Relaxed point defects in MgS (F-43m)

Each is one defect in a periodic cell, named by the atoms that it adds and removes. Nearby atoms may have rearranged, and its site needn't be the most stable one. Unless it was free, the lattice is the bulk crystal's, which may come from another functional.

Tl in place of one Mg atom (Mg63S64Tl, atomic moments summing to 0.7 μB), relaxed in r2SCAN:
128
Lattice="-11.3255 0 11.3255 0 11.3255 11.3255 -11.3255 11.3255 0" pbc="T T T"
Mg -2.882 2.883 0.009
Mg -5.666 5.667 0.01
Mg -8.452 8.452 0.009
Mg -5.667 2.834 2.835
Mg -8.491 5.658 2.835
Mg -2.834 5.667 2.835
Mg -5.658 8.491 2.835
Mg -2.876 0.006 2.878
Mg -0.006 2.882 2.884
Mg -11.317 8.452 2.875
Mg -8.446 11.317 2.88
S -4.248 4.248 4.249
S -7.077 7.078 4.248
S -9.904 9.906 4.253
S -12.744 12.746 4.253
Mg -5.662 0.007 5.664
Mg -8.491 2.834 5.659
Mg -2.834 2.834 5.668
Mg -11.315 5.667 5.66
Mg -5.663 5.663 5.663
Mg -0.007 5.665 5.667
Mg -14.158 8.491 5.667
Mg -8.49 8.491 5.668
Mg -2.834 8.491 5.659
Mg -11.325 11.325 5.663
Mg -5.663 11.316 5.663
Mg -8.49 14.16 5.669
S -7.077 4.248 7.078
S -9.906 7.08 7.08
S -4.248 7.077 7.078
S -12.74 9.911 7.079
S -7.079 9.907 7.08
S -15.571 12.744 7.08
S -9.91 12.741 7.079
S -12.744 15.572 7.081
Mg -8.448 0.006 8.45
Mg -11.317 2.883 8.443
Mg -2.881 11.317 8.445
Mg -5.659 2.834 8.492
Mg -14.159 5.669 8.492
Mg -8.491 5.667 8.492
Mg -2.834 5.659 8.492
Mg -16.985 8.492 8.493
Mg -11.325 8.494 8.495
Mg -5.667 8.491 8.492
Mg -0.007 8.451 8.452
Mg -14.157 11.325 8.495
Mg -8.493 11.326 8.495
Mg -11.324 14.157 8.495
Mg -5.668 14.16 8.493
Mg -8.491 16.986 8.494
S -9.904 4.252 9.907
S -12.74 7.079 9.912
S -7.078 7.079 9.908
S -15.573 9.911 9.911
S -9.909 9.911 9.911
S -4.251 9.905 9.907
S -18.399 12.746 9.907
S -12.741 12.742 9.91
S -7.078 12.741 9.912
S -15.571 15.572 9.908
S -9.91 15.573 9.911
S -12.745 18.399 9.907
Tl -11.326 0.022 11.327
Mg -8.443 2.882 11.32
Mg -11.325 5.662 11.327
Mg -5.659 5.665 11.319
Mg -14.156 8.494 11.326
Mg -8.493 8.494 11.327
Mg -2.874 8.45 11.32
Mg -16.989 11.325 11.326
Mg -11.325 11.326 11.327
Mg -5.661 11.325 11.327
Mg -14.157 14.157 11.327
Mg -8.493 14.157 11.326
Mg -11.325 16.989 11.326
S -12.744 4.252 12.747
S -15.572 7.08 12.745
S -9.909 7.078 12.742
S -18.399 9.906 12.747
S -12.741 9.911 12.742
S -7.077 9.91 12.742
S -15.573 12.741 12.741
S -9.909 12.742 12.742
S -4.251 12.745 12.747
S -12.74 15.573 12.741
S -7.079 15.573 12.745
S -9.905 18.399 12.746
S -18.374 15.602 12.753
S -15.595 18.381 12.751
S -21.068 12.909 12.909
S -12.894 21.084 12.895
Mg -11.324 8.494 14.158
Mg -14.157 11.326 14.158
Mg -8.493 11.325 14.158
Mg -16.983 14.16 14.161
Mg -11.325 14.157 14.158
Mg -19.815 16.993 14.162
Mg -14.157 16.986 14.16
Mg -16.991 19.817 14.161
S -12.743 7.079 15.573
S -15.572 9.907 15.572
S -9.909 9.91 15.574
S -12.74 12.741 15.573
S -7.078 12.744 15.573
S -18.377 12.751 15.6
S -21.224 15.602 15.603
S -15.572 15.576 15.573
S -9.906 15.573 15.572
S -18.401 18.404 15.576
S -12.748 18.383 15.595
S -15.596 21.227 15.599
Mg -11.325 11.325 16.99
Mg -14.159 14.16 16.984
Mg -16.987 16.988 16.99
Mg -19.816 19.817 16.986
S -12.745 9.905 18.4
S -9.905 12.745 18.4
S -15.6 12.753 18.377
S -18.404 15.576 18.405
S -12.75 15.604 18.375
S -21.226 18.381 18.383
S -15.573 18.406 18.403
S -18.378 21.227 18.381
S -12.908 12.909 21.069
S -21.083 21.084 21.084
S -15.602 15.604 21.226
S -18.382 18.383 21.229

P in place of one S atom (Mg27PS26, charge +3), relaxed in r2SCAN:
54
Lattice="-8.4942 0 8.4942 0 8.4942 8.4942 -8.4942 8.4942 0" pbc="T T T"
Mg -2.818 2.818 0.008
Mg -8.276 8.249 0.198
Mg -3.007 5.496 2.792
Mg -0.335 3.16 3.04
S -6.927 7.213 3.879
S -9.983 9.904 4.137
S -4.403 4.165 4.181
Mg -8.494 8.568 5.514
Mg -2.992 2.727 5.573
Mg -0.216 5.619 5.632
Mg -5.543 5.817 5.554
Mg -8.443 2.88 5.74
Mg -11.372 5.717 5.656
Mg -5.7 11.366 5.718
Mg -2.594 8.636 6.055
S -7.049 4.494 6.981
S -9.915 7.184 6.976
S -12.982 9.889 7.026
S -7.166 9.905 7.025
S -10.125 12.661 7.018
S -4.221 7.151 7.095
Mg -5.394 3.275 8.175
Mg -11.468 8.484 8.25
Mg -5.913 13.902 8.318
Mg -8.512 5.813 8.432
Mg -8.716 11.208 8.41
Mg -2.86 5.699 8.512
Mg -5.719 8.53 8.468
S -9.956 4.384 9.835
S -13.045 6.98 9.789
S -7.275 12.586 9.819
S -7.153 7.158 9.911
S -4.295 9.932 9.859
S -9.94 15.546 9.942
S -10.299 9.812 9.98
S -12.776 12.813 9.988
P -14.607 8.305 10.67
Mg -8.498 14.118 11.242
Mg -5.758 5.751 11.332
Mg -8.622 8.482 11.296
Mg -2.94 8.469 11.25
Mg -5.82 11.225 11.251
Mg -12.084 8.654 11.456
Mg -11.253 11.627 11.487
S -10.245 7.145 12.656
S -7.256 9.887 12.709
S -12.8 15.596 12.735
S -15.638 12.775 12.751
S -9.772 12.905 12.86
S -12.326 10.218 13.167
Mg -5.844 8.436 14.052
S -15.69 15.455 15.464
S -12.713 12.761 15.594
S -9.55 9.957 15.924

P in place of one S atom (Mg27PS26, charge +2, atomic moments summing to 0.5 μB), relaxed in r2SCAN:
54
Lattice="-8.4942 0 8.4942 0 8.4942 8.4942 -8.4942 8.4942 0" pbc="T T T"
Mg -11.296 8.454 2.889
Mg -5.835 8.677 2.944
Mg -3.24 6.053 3.02
Mg -8.345 11.224 3.575
S -4.247 4.249 4.173
S -7.164 7.149 4.245
S -9.962 9.778 4.481
Mg -5.675 5.713 5.563
Mg -2.871 2.864 5.693
Mg -11.281 5.625 5.743
Mg -0.043 5.705 5.694
Mg -8.518 8.383 5.887
Mg -5.544 11.358 5.9
S -7.067 4.248 6.884
S -4.266 7.078 7.021
S -12.757 9.886 7.053
S -9.939 12.766 7.075
S -7.06 9.895 7.152
S -9.909 6.943 7.307
Mg -5.555 2.99 8.251
Mg -8.274 5.58 8.473
Mg -2.857 5.691 8.48
Mg -11.34 8.533 8.52
Mg -5.63 8.458 8.532
Mg -2.75 11.108 8.458
Mg -8.516 11.344 8.498
Mg -5.715 14.183 8.509
P -16.111 10.33 9.718
S -9.079 3.375 9.821
S -12.977 7.314 9.909
S -9.928 9.93 9.911
S -4.182 9.867 9.944
S -12.788 12.74 9.877
S -7.099 12.762 9.903
S -9.901 15.636 9.858
S -7.032 7.011 9.954
Mg -5.671 11.312 11.248
Mg -8.486 8.495 11.257
Mg -11.341 11.355 11.302
Mg -8.519 14.186 11.283
Mg -14.097 14.145 11.396
S -9.927 7.067 12.66
S -7.048 9.879 12.657
S -12.818 10.008 12.742
S -9.936 12.786 12.692
S -12.673 15.53 12.801
S -15.413 12.828 12.996
Mg -11.408 8.486 14.045
Mg -8.494 11.314 13.977
Mg -5.653 8.481 14.092
S -9.958 9.898 15.332
S -15.56 15.594 15.532
S -12.603 12.76 15.804
Mg -8.661 8.424 16.703

P in place of one S atom (Mg64PS63, charge -1), relaxed in r2SCAN:
128
Lattice="-11.3255 0 11.3255 0 11.3255 11.3255 -11.3255 11.3255 0" pbc="T T T"
Mg -5.659 2.83 2.83
Mg -8.497 5.668 2.829
Mg -2.841 5.672 2.834
Mg -11.323 8.517 2.829
Mg -5.661 8.493 2.83
Mg -14.135 11.33 2.831
S -7.077 7.075 4.25
S -4.257 4.253 4.252
S -9.905 9.884 4.275
S -12.775 12.753 4.28
Mg -11.325 11.33 5.639
Mg -8.496 2.829 5.668
Mg -2.841 2.836 5.671
Mg -11.329 5.664 5.665
Mg -5.666 5.666 5.664
Mg -0.004 5.672 5.672
Mg -14.156 8.494 5.662
Mg -8.496 8.491 5.667
Mg -2.833 8.498 5.664
Mg -16.987 11.322 5.666
Mg -5.66 11.328 5.667
S -7.076 4.252 7.073
S -9.913 7.08 7.078
S -4.249 7.082 7.08
S -12.742 9.911 7.079
S -7.077 9.909 7.084
S -15.575 12.74 7.08
S -9.912 12.742 7.078
S -12.748 15.579 7.088
Mg -11.321 2.827 8.519
Mg -5.659 2.833 8.491
Mg -14.155 5.66 8.496
Mg -8.495 5.669 8.489
Mg -2.833 5.666 8.497
Mg -16.99 8.495 8.495
Mg -11.33 8.492 8.493
Mg -5.665 8.497 8.496
Mg 0 8.493 8.493
Mg -19.823 11.329 8.519
Mg -14.16 11.322 8.492
Mg -8.498 11.329 8.489
Mg -2.836 11.328 8.491
Mg -11.325 14.155 8.489
S -9.902 4.277 9.881
S -12.741 7.078 9.911
S -7.076 7.087 9.907
S -15.573 9.911 9.91
S -9.911 9.91 9.91
S -4.253 9.908 9.908
S -12.742 12.741 9.91
S -7.08 12.741 9.91
S -18.376 12.751 9.882
S -15.568 15.578 9.908
S -9.911 15.573 9.91
S -12.745 18.401 9.909
Mg -14.134 2.829 11.331
Mg -11.323 5.639 11.33
Mg -16.987 5.665 11.322
Mg -5.658 5.67 11.326
Mg -19.824 8.517 11.329
Mg -14.159 8.492 11.321
Mg -8.498 8.489 11.328
Mg -2.837 8.491 11.328
Mg -17.012 11.329 11.328
Mg -11.328 11.324 11.324
Mg -5.658 11.328 11.329
Mg -19.842 14.137 11.349
Mg -14.163 14.155 11.327
Mg -8.494 14.158 11.324
Mg -11.324 16.994 11.328
Mg -22.629 11.35 11.352
S -15.576 7.081 12.739
S -9.911 7.079 12.742
S -18.378 9.884 12.748
S -12.742 9.91 12.741
S -7.079 9.91 12.742
P -21.239 12.749 12.744
S -15.573 12.741 12.741
S -9.91 12.741 12.741
S -4.248 12.742 12.743
S -18.375 15.604 12.735
S -12.741 15.573 12.741
S -7.079 15.573 12.741
S -15.573 18.406 12.745
S -9.91 18.405 12.742
S -12.771 21.208 12.737
S -12.774 4.28 12.752
Mg -19.846 11.351 14.133
Mg -22.634 14.139 14.139
Mg -11.324 8.489 14.155
Mg -14.162 11.328 14.154
Mg -8.493 11.324 14.158
Mg -17.012 14.154 14.153
Mg -11.327 14.158 14.158
Mg -19.825 16.964 14.155
Mg -14.159 16.989 14.161
Mg -16.988 19.818 14.162
S -12.747 7.089 15.578
S -15.569 9.909 15.575
S -9.91 9.91 15.573
S -18.378 12.736 15.601
S -12.741 12.741 15.572
S -7.079 12.741 15.573
S -21.248 15.606 15.605
S -15.572 15.572 15.572
S -9.91 15.572 15.573
S -18.406 18.404 15.573
S -12.741 18.403 15.573
S -15.574 21.236 15.574
Mg -11.323 11.328 16.994
Mg -19.826 14.155 16.964
Mg -14.158 14.16 16.99
Mg -16.99 16.986 16.987
Mg -19.817 19.818 16.991
S -12.745 9.909 18.4
S -15.573 12.745 18.404
S -9.909 12.741 18.405
S -18.407 15.572 18.404
S -12.74 15.571 18.404
S -21.235 18.407 18.407
S -15.573 18.403 18.404
S -18.405 21.236 18.405
Mg -16.987 14.161 19.818
Mg -19.817 16.99 19.818
S -12.77 12.736 21.209
S -15.574 15.572 21.237
S -18.406 18.404 21.236
S -21.244 21.21 21.21

P in place of one S atom (Mg64PS63, charge +1), loosely relaxed in r2SCAN:
128
Lattice="-11.3255 0 11.3255 0 11.3255 11.3255 -11.3255 11.3255 0" pbc="T T T"
Mg -14.143 11.276 2.869
Mg -8.522 11.353 2.951
Mg -3.047 5.878 3.105
Mg -11.191 14.021 3.365
S -7.067 7.083 4.21
S -9.967 9.939 4.238
S -4.223 4.183 4.252
S -12.808 12.64 4.431
Mg -5.669 5.646 5.635
Mg -8.497 8.512 5.614
Mg -14.154 8.459 5.706
Mg -16.983 11.29 5.697
Mg -11.344 11.244 5.807
Mg -14.184 14.128 5.782
Mg -8.415 14.173 5.808
Mg -11.298 17.013 5.783
S -7.037 4.217 7.022
S -9.909 7.111 7.018
S -4.227 7.057 7.022
S -7.077 9.906 7.037
S -15.596 12.7 7.147
S -9.889 12.718 7.117
S -12.732 15.561 7.119
S -12.758 9.83 7.187
Mg -8.416 5.724 8.356
Mg -5.651 8.48 8.44
Mg -2.894 11.245 8.356
Mg -14.116 5.62 8.523
Mg -2.836 5.666 8.503
Mg -16.975 8.478 8.546
Mg -19.82 11.324 8.508
Mg -8.462 11.292 8.521
Mg -11.31 14.138 8.537
Mg -17 14.153 8.516
Mg -11.323 19.83 8.516
Mg -11.303 8.418 8.56
Mg -14.164 11.296 8.559
Mg -5.589 14.133 8.559
Mg -8.467 16.993 8.559
S -9.828 4.288 9.67
S -7.049 7.075 9.869
S -9.885 9.872 9.932
S -4.245 9.879 9.868
S -18.418 12.746 9.932
S -12.731 12.723 9.94
S -7.042 12.715 9.932
S -15.569 15.568 9.909
S -9.894 15.559 9.939
S -12.738 18.399 9.908
S -12.695 6.971 10.012
S -15.575 9.887 9.984
Mg -8.484 2.974 11.209
Mg -0.146 11.312 11.209
Mg -11.123 5.55 11.253
Mg -5.643 5.676 11.312
Mg -14.107 8.475 11.342
Mg -8.453 8.457 11.327
Mg -2.847 8.472 11.311
Mg -11.296 11.307 11.337
Mg -5.627 11.283 11.326
Mg -16.996 11.352 11.344
Mg -2.72 13.952 11.253
Mg -8.477 14.125 11.336
Mg -14.15 14.159 11.331
Mg -5.646 16.936 11.341
Mg -11.329 16.98 11.33
Mg -8.523 19.826 11.344
S -11.988 3.492 12.493
P -21.718 13.22 12.461
S -9.874 7.017 12.746
S -7.045 9.875 12.743
S -4.187 12.704 12.747
S -18.389 15.598 12.724
S -12.736 15.566 12.748
S -15.568 18.397 12.744
S -12.769 21.218 12.724
S -15.568 7.072 12.761
S -12.711 9.888 12.757
S -18.506 10.011 12.76
S -15.569 12.746 12.752
S -9.887 12.717 12.757
S -7.058 15.54 12.757
S -9.916 18.399 12.751
Mg -17.043 8.547 14.12
Mg -11.27 8.476 14.134
Mg -14.141 11.323 14.141
Mg -11.315 14.145 14.15
Mg -5.647 14.099 14.133
Mg -16.979 14.187 14.136
Mg -8.494 16.97 14.141
Mg -11.357 19.808 14.135
Mg -8.461 11.291 14.153
Mg -19.773 16.973 14.194
Mg -14.154 16.984 14.158
Mg -16.967 19.797 14.181
S -15.579 9.897 15.536
S -12.679 7.054 15.579
S -9.87 9.869 15.566
S -12.73 12.723 15.561
S -7.039 12.701 15.566
S -18.435 12.797 15.565
S -15.577 15.578 15.572
S -9.893 15.56 15.56
S -18.375 18.392 15.612
S -12.748 18.407 15.572
S -15.562 21.204 15.613
S -21.136 15.638 15.757
Mg -17.007 11.326 16.941
Mg -11.299 11.3 16.948
Mg -8.471 14.129 16.948
Mg -14.143 8.498 16.961
Mg -14.153 14.149 16.96
Mg -16.955 16.984 17.031
Mg -11.319 16.982 16.961
Mg -19.786 19.812 17.022
S -12.713 9.867 18.348
S -15.607 12.74 18.344
S -9.871 12.7 18.352
S -12.742 15.572 18.365
S -18.327 15.587 18.512
S -21.195 18.426 18.472
S -15.55 18.38 18.474
S -18.387 21.217 18.455
Mg -11.3 14.13 19.716
S -12.785 12.658 20.996
S -15.467 15.525 21.337
S -18.384 18.405 21.31
S -21.242 21.248 21.258

P in place of one S atom (Mg64PS63, atomic moments summing to 0.5 μB), relaxed in r2SCAN:
128
Lattice="-11.3255 0 11.3255 0 11.3255 11.3255 -11.3255 11.3255 0" pbc="T T T"
Mg -2.808 0.013 2.812
Mg -8.493 5.665 2.832
Mg -2.836 5.667 2.833
Mg -5.64 8.465 2.838
Mg -8.436 11.238 2.911
S -4.24 4.24 4.244
S -12.676 12.77 4.188
S -7.069 7.067 4.256
S -9.91 9.858 4.292
Mg -11.307 11.335 5.649
Mg -14.133 14.148 5.64
Mg -5.662 0.018 5.663
Mg -5.657 5.647 5.667
Mg 0 5.669 5.671
Mg -14.152 8.507 5.659
Mg -8.485 8.462 5.691
Mg -2.83 8.479 5.658
Mg -5.64 11.308 5.685
S -7.084 4.242 7.084
S -9.924 7.074 7.091
S -4.247 7.07 7.079
S -12.748 9.943 7.067
S -7.073 9.897 7.085
S -9.902 12.749 7.076
S -15.575 12.764 7.081
S -12.737 15.566 7.073
Mg -8.515 0.015 8.511
Mg -14.16 5.68 8.49
Mg -8.493 5.673 8.486
Mg -16.996 8.509 8.501
Mg -11.333 8.52 8.479
Mg -5.664 8.481 8.498
Mg -0.008 8.463 8.467
Mg -14.161 11.342 8.498
Mg -8.489 11.327 8.49
Mg -2.85 11.308 8.473
Mg -17.017 14.15 8.521
Mg -11.318 14.16 8.495
Mg -14.163 16.971 8.49
S -9.946 4.298 9.887
S -12.761 7.122 9.899
S -7.085 7.077 9.916
S -15.595 9.946 9.909
S -9.911 9.919 9.906
S -4.251 9.899 9.905
S -7.075 12.742 9.908
S -12.74 12.753 9.913
S -15.581 15.567 9.915
S -9.906 15.578 9.91
S -12.751 18.393 9.9
S -18.473 12.773 9.974
Mg -0.057 11.239 11.249
Mg -16.983 5.661 11.321
Mg -11.344 5.716 11.309
Mg -5.659 5.67 11.326
Mg -14.179 8.525 11.322
Mg -8.493 8.508 11.325
Mg -2.853 8.467 11.318
Mg -17.014 11.342 11.347
Mg -11.326 11.332 11.326
Mg -5.654 11.329 11.322
Mg -14.16 14.16 11.334
Mg -8.491 14.159 11.324
Mg -11.327 16.99 11.324
Mg -8.493 19.815 11.325
Mg -8.547 2.966 11.358
S -12.75 4.285 12.715
S -15.56 7.072 12.731
S -9.911 7.097 12.743
S -18.373 9.867 12.748
S -12.748 9.921 12.742
S -7.073 9.92 12.741
P -21.23 12.587 12.738
S -9.91 12.748 12.742
S -15.582 12.752 12.749
S -4.238 12.75 12.734
S -12.742 15.578 12.744
S -7.078 15.577 12.738
S -9.911 18.402 12.741
S -12.773 21.194 12.734
S -18.394 15.614 12.77
S -15.584 18.401 12.752
Mg -11.276 2.959 14.129
Mg -5.661 14.16 14.149
Mg -8.475 5.717 14.176
Mg -11.328 8.51 14.16
Mg -5.643 8.523 14.163
Mg -14.167 11.33 14.16
Mg -8.494 11.332 14.157
Mg -16.997 14.157 14.174
Mg -11.329 14.159 14.159
Mg -14.161 16.989 14.161
Mg -11.326 19.817 14.157
S -12.734 7.074 15.567
S -15.568 9.897 15.576
S -9.91 9.92 15.578
S -18.369 12.725 15.611
S -12.746 12.743 15.575
S -7.08 12.753 15.57
S -21.198 15.618 15.595
S -15.579 15.581 15.58
S -9.914 15.579 15.572
S -18.388 18.449 15.589
S -12.747 18.403 15.574
S -15.554 21.27 15.576
Mg -8.488 8.523 17.009
Mg -11.331 11.329 16.994
Mg -19.799 14.155 16.99
Mg -14.162 14.16 16.988
Mg -8.502 14.161 16.987
Mg -16.985 17.006 16.994
Mg -11.332 16.991 16.989
S -12.746 9.896 18.396
S -15.571 12.745 18.405
S -9.919 12.753 18.408
S -18.392 15.579 18.405
S -12.753 15.581 18.403
S -21.222 18.397 18.392
S -15.574 18.429 18.406
S -18.399 21.271 18.42
Mg -16.982 14.159 19.821
Mg -11.345 14.159 19.82
Mg -19.813 16.989 19.818
S -12.773 12.725 21.199
S -15.565 15.579 21.229
S -18.399 18.401 21.235
S -21.235 21.185 21.192
Mg -14.147 14.154 22.635

Ge in place of one S atom (GeMg27S26, charge -2), relaxed in r2SCAN:
54
Lattice="-8.4942 0 8.4942 0 8.4942 8.4942 -8.4942 8.4942 0" pbc="T T T"
Mg -5.656 2.835 2.838
Mg -8.494 5.678 2.84
Mg -11.308 8.488 2.836
Mg -5.648 8.493 2.844
Mg -0.014 2.853 2.866
S -4.24 4.258 4.253
S -7.067 7.026 4.289
S -9.974 9.918 4.298
Mg -8.504 8.481 5.617
Mg -8.489 2.83 5.689
Mg -2.821 2.854 5.672
Mg -5.641 5.681 5.669
Mg -14.152 8.488 5.68
S -7.055 4.296 7.016
S -12.69 9.918 7.012
S -9.917 7.056 7.07
S -4.224 7.096 7.085
S -7.095 9.898 7.069
S -9.9 12.765 7.087
Mg -11.3 2.83 8.499
Mg -5.626 2.854 8.479
Mg -8.495 5.597 8.493
Mg -14.149 5.677 8.494
Mg -11.371 8.481 8.484
Mg -5.67 8.487 8.487
Mg -8.5 11.321 8.488
Mg -11.263 14.223 8.505
Mg -16.85 8.622 8.633
S -9.973 4.295 9.932
S -12.697 7.025 9.92
S -7.092 7.068 9.896
S -9.919 9.898 9.892
S -4.259 9.906 9.91
S -7.08 12.731 9.909
S -12.642 12.838 9.874
S -9.894 15.585 9.925
Ge -15.447 10.058 10.034
Mg -11.318 5.68 11.347
Mg -8.501 8.487 11.318
Mg -11.396 11.301 11.298
Mg -14.187 14.073 11.295
S -7.079 9.906 12.729
S -9.918 12.715 12.722
S -12.767 15.553 12.716
S -9.903 7.096 12.764
S -12.655 9.891 12.826
S -15.607 12.836 12.839
Mg -14.184 11.3 14.086
Mg -11.342 14.132 14.14
Mg -11.269 8.524 14.213
Mg -16.975 14.222 14.218
S -9.891 9.921 15.592
S -12.761 12.714 15.564
S -15.557 15.585 15.588

Ge in place of one S atom (GeMg27S26, charge +2), relaxed in r2SCAN:
54
Lattice="-8.4942 0 8.4942 0 8.4942 8.4942 -8.4942 8.4942 0" pbc="T T T"
Mg -5.621 5.645 0.073
Mg -2.916 5.745 2.828
Mg -8.418 5.645 2.874
S -9.926 9.963 4.096
S -4.275 4.267 4.218
S -7.042 7.216 4.179
Mg -2.896 2.796 5.598
Mg -11.347 5.716 5.641
Mg -5.665 5.744 5.579
Mg -8.507 8.585 5.585
Mg -8.491 13.979 5.671
Mg -5.527 11.216 5.774
Mg -2.571 8.32 5.922
S -7.249 4.458 6.89
S -10.01 7.26 6.978
S -7.058 9.872 7.07
S -12.893 9.962 7.062
S -9.91 12.595 7.078
S -4.202 6.951 7.156
Mg -5.837 3.081 8.139
Mg -8.611 5.838 8.376
Mg -2.884 11.322 8.441
Mg -8.619 16.612 8.368
Mg -5.654 8.444 8.483
Mg -11.403 8.585 8.482
Mg -8.449 11.245 8.538
Mg -11.316 13.979 8.498
S -10.099 4.459 9.738
S -7.11 7.048 9.877
S -12.811 7.217 9.945
S -9.917 9.871 9.929
S -4.265 9.905 9.863
S -7.075 12.731 9.913
S -9.964 15.432 9.944
S -12.909 12.452 10.035
Ge -14.725 10.882 10.759
Mg -8.851 3.082 11.15
Mg -5.695 5.712 11.293
Mg -8.504 8.443 11.333
Mg -2.88 8.482 11.267
Mg -5.675 11.302 11.312
Mg -11.212 11.215 11.461
Mg -13.767 8.556 11.717
S -15.448 12.453 12.573
S -7.125 9.905 12.722
S -9.92 12.8 12.74
S -12.789 15.578 12.693
S -9.832 6.951 12.785
S -12.341 9.867 13.141
Mg -5.722 8.482 14.106
Mg -8.546 11.322 14.104
S -15.54 15.432 15.516
S -12.742 12.8 15.561
S -9.712 9.907 15.769

Ge in place of one S atom (GeMg27S26, charge +4), relaxed in r2SCAN:
54
Lattice="-8.4942 0 8.4942 0 8.4942 8.4942 -8.4942 8.4942 0" pbc="T T T"
Mg -2.822 2.881 0.088
Mg -5.585 5.643 0.085
Mg -2.826 0.067 2.891
Mg -5.587 2.883 2.895
Mg -8.398 5.646 2.902
Mg -0.274 3.089 3.069
Mg -5.431 8.283 3.069
S -4.175 4.33 4.316
S -7.069 7.139 4.309
S -9.877 9.925 4.317
Mg -5.593 0.065 5.648
Mg -8.4 2.885 5.657
Mg -11.274 5.701 5.706
Mg -5.6 5.732 5.699
Mg -11.285 11.39 5.712
Mg -8.455 8.543 5.771
Mg -5.638 11.356 5.768
S -7.074 4.341 7.102
S -9.883 7.121 7.106
Mg -1.38 7.127 7.118
S -4.029 7.15 7.145
S -12.68 9.921 7.112
S -7.029 9.954 7.141
S -9.841 12.95 7.146
Mg -5.431 3.086 8.226
Mg -8.458 5.781 8.531
Mg -11.222 8.541 8.533
Mg -5.611 8.573 8.577
Mg -8.406 11.367 8.581
Mg -11.446 14.026 8.719
Ge -16.669 8.76 8.79
S -9.764 15.683 9.79
S -9.886 4.343 9.916
S -12.69 7.143 9.918
S -7.034 7.141 9.95
S -9.849 9.954 9.956
S -4.184 9.957 9.968
S -12.812 12.669 10.025
S -7.009 12.786 9.972
Mg -5.643 5.757 11.346
Mg -11.222 11.355 11.348
Mg -11.295 5.737 11.383
Mg -8.41 8.572 11.371
S -12.801 10.051 12.682
S -15.458 12.668 12.669
S -7.013 9.959 12.791
S -9.875 12.77 12.78
S -12.699 15.586 12.769
S -9.843 7.149 12.955
Mg -11.448 8.73 14.03
Mg -16.765 14.025 14.032
S -12.69 12.767 15.602
S -9.759 9.783 15.71
S -15.685 15.681 15.701

Ge in place of one S atom (GeMg27S26, charge +3, atomic moments summing to 0.5 μB), relaxed in r2SCAN:
54
Lattice="-8.4942 0 8.4942 0 8.4942 8.4942 -8.4942 8.4942 0" pbc="T T T"
Mg -5.651 5.616 0.043
Mg -8.449 5.616 2.843
Mg -2.921 5.707 2.799
Mg -0.459 3.131 2.932
Mg -5.344 8.364 3.151
S -4.266 4.247 4.227
S -7.096 7.16 4.191
S -9.933 9.895 4.183
Mg -2.884 2.781 5.611
Mg -5.694 5.706 5.573
Mg -8.502 8.528 5.65
Mg -11.32 5.687 5.668
Mg -8.546 14.089 5.697
Mg -2.699 8.376 5.794
Mg -5.552 11.238 5.827
S -7.199 4.374 6.952
S -9.957 7.17 7.031
S -4.246 6.985 7.108
S -12.806 9.895 7.056
S -7.078 9.884 7.077
S -9.924 12.639 7.064
Mg -5.563 3.131 8.037
Mg -0.21 8.127 8.283
Mg -8.558 5.77 8.429
Mg -11.29 14.089 8.443
Mg -11.339 8.529 8.486
Mg -5.662 8.474 8.486
Mg -8.464 11.276 8.524
Mg -2.871 11.297 8.468
S -10.035 4.374 9.788
S -7.107 7.077 9.88
S -12.799 7.16 9.892
S -9.911 9.884 9.909
S -4.259 9.897 9.881
S -7.078 12.719 9.91
S -9.962 15.462 9.935
S -12.904 12.526 10.054
Ge -14.656 11.068 10.826
Mg -5.673 5.832 11.315
Mg -8.502 8.473 11.324
Mg -2.879 8.482 11.28
Mg -5.676 11.295 11.311
Mg -11.16 11.238 11.436
S -15.429 12.526 12.577
S -9.88 6.985 12.74
S -7.107 9.896 12.728
S -12.741 15.585 12.741
S -9.9 12.776 12.761
S -12.536 9.898 12.946
Mg -5.709 8.482 14.108
Mg -8.519 11.297 14.116
S -15.548 15.461 15.519
S -12.721 12.776 15.582
S -9.819 9.885 15.662

N in place of one S atom (Mg27NS26, charge +3), loosely relaxed in r2SCAN:
54
Lattice="-8.4942 0 8.4942 0 8.4942 8.4942 -8.4942 8.4942 0" pbc="T T T"
Mg -11.268 8.559 2.874
Mg -8.072 11.08 3.036
Mg -3.064 5.704 3.14
Mg -5.484 8.087 3.135
S -9.839 10.006 4.273
S -4.344 4.157 4.41
S -7.199 6.994 4.36
Mg -11.325 5.719 5.648
Mg -2.932 8.374 5.561
Mg -5.66 5.687 5.723
Mg -14.182 8.506 5.721
Mg -5.668 11.373 5.738
Mg -8.525 8.568 5.756
Mg -11.32 11.295 5.828
Mg -8.495 14.19 5.803
S -4.316 7.076 7.119
S -7.057 9.936 7.141
S -7.491 4.068 7.172
S -9.94 7.115 7.151
S -12.845 9.919 7.23
S -9.924 12.758 7.165
Mg -8.224 6.113 8.433
Mg -8.515 0.247 8.532
Mg -5.725 14.115 8.495
Mg -11.362 8.515 8.58
Mg -5.551 8.644 8.57
Mg -8.517 11.32 8.559
Mg -11.326 14.195 8.553
Mg -14.305 11.201 8.689
S -8.584 3.408 8.933
N -7.738 2.082 9.506
S -4.071 10.075 9.926
S -7.091 12.739 9.948
S -12.877 12.756 9.881
S -9.876 15.697 9.905
S -12.727 6.957 9.955
S -6.935 7.227 10.018
S -9.946 9.902 9.967
Mg -11.437 11.33 11.257
Mg -5.681 11.313 11.309
Mg -8.575 14.143 11.263
Mg -8.513 8.517 11.362
Mg -14.088 14.216 11.417
S -10.046 12.776 12.649
S -9.902 6.98 12.71
S -12.89 9.896 12.685
S -7.056 9.902 12.732
S -15.54 12.814 12.805
S -12.702 15.68 12.787
Mg -8.715 11.196 13.867
S -9.967 9.744 15.327
S -12.692 12.793 15.585
S -15.591 15.672 15.703
Mg -11.331 11.148 16.659
